Relaxed crystal structures

Co6InSnC2 (Fm-3m), relaxed in r2SCAN:
{"group": "Fm-3m", "cell": {"a": 7.653}, "sites": [["In", "4a", 0, 0, 0], ["Sn", "4b", 0.5, 0.5, 0.5], ["C", "8c", 0.25, 0.25, 0.25], ["Co", "24d", 0, 0.25, 0.25]]}
